Relaxed crystal structures

ScZrAs2 (P4/mmm), relaxed in r2SCAN:
{"group": "P4/mmm", "cell": {"a": 3.864, "c": 5.45}, "sites": [["Sc", "1a", 0, 0, 0], ["Zr", "1d", 0.5, 0.5, 0.5], ["As", "1b", 0, 0, 0.5], ["As", "1c", 0.5, 0.5, 0]]}

LuAgAs2 (P4/nmm), relaxed in r2SCAN:
{"group": "P4/nmm", "origin": 2, "cell": {"a": 3.895, "c": 10.408}, "sites": [["Lu", "2c", 0.25, 0.25, 0.221], ["Ag", "2b", 0.75, 0.25, 0.5], ["As", "2a", 0.75, 0.25, 0], ["As", "2c", 0.25, 0.25, 0.6911]]}

GdCuAs2 (P21/m), relaxed in r2SCAN:
{"group": "P2_1/m", "cell": {"a": 3.911, "b": 3.911, "c": 9.994, "beta": 89.21}, "sites": [["Gd", "2e", 0.2586, 0.25, 0.2389], ["Cu", "2e", 0.75, 0.25, 0.5], ["As", "2e", 0.7837, 0.25, 0.0017], ["As", "2e", 0.2448, 0.25, 0.6547]]}

GdCuAs2 (I4/mmm), relaxed in r2SCAN:
{"group": "I4/mmm", "cell": {"a": 3.905, "c": 19.989}, "sites": [["Gd", "4e", 0, 0, 0.1183], ["Cu", "4d", 0, 0.5, 0.25], ["As", "4c", 0, 0.5, 0], ["As", "4e", 0, 0, 0.3273]]}
